Relaxed point defects in Ni3Ga2Ge (P-6m2)

Each is one defect in a periodic cell, named by the atoms that it adds and removes. Nearby atoms may have rearranged, and its site needn't be the most stable one. Unless it was free, the lattice is the bulk crystal's, which may come from another functional.

One interstitial C atom (CGa6Ge3Ni9), relaxed in r2SCAN with the lattice free:
19
Lattice="0.0585 -8.6135 -0.0103 7.4357 12.8694 0.0331 -9.9049 -17.1544 3.8632" pbc="T T T"
Ni 0.004 -4.269 0.048
Ni 2.563 -0.024 0.034
Ni 3.749 2.165 0.045
Ni 6.151 6.504 0.049
Ni 1.205 -2.084 0.148
Ni 6.222 2.126 0.111
Ni 5.03 4.268 0.143
Ni 1.249 -6.483 0.187
Ga 0.026 -8.596 0.465
Ge -4.858 -14.337 1.979
Ga -4.725 -11.567 1.982
Ge -2.441 -10.034 2.03
Ga -2.569 -7.118 1.994
Ge -0.268 -5.57 2.008
C 0.648 -7.364 2.052
Ga -0.046 -2.814 2.054
Ga -7.424 -21.512 3.666
Ni -6.206 -19.42 3.811
Ga -4.919 -17.163 3.841
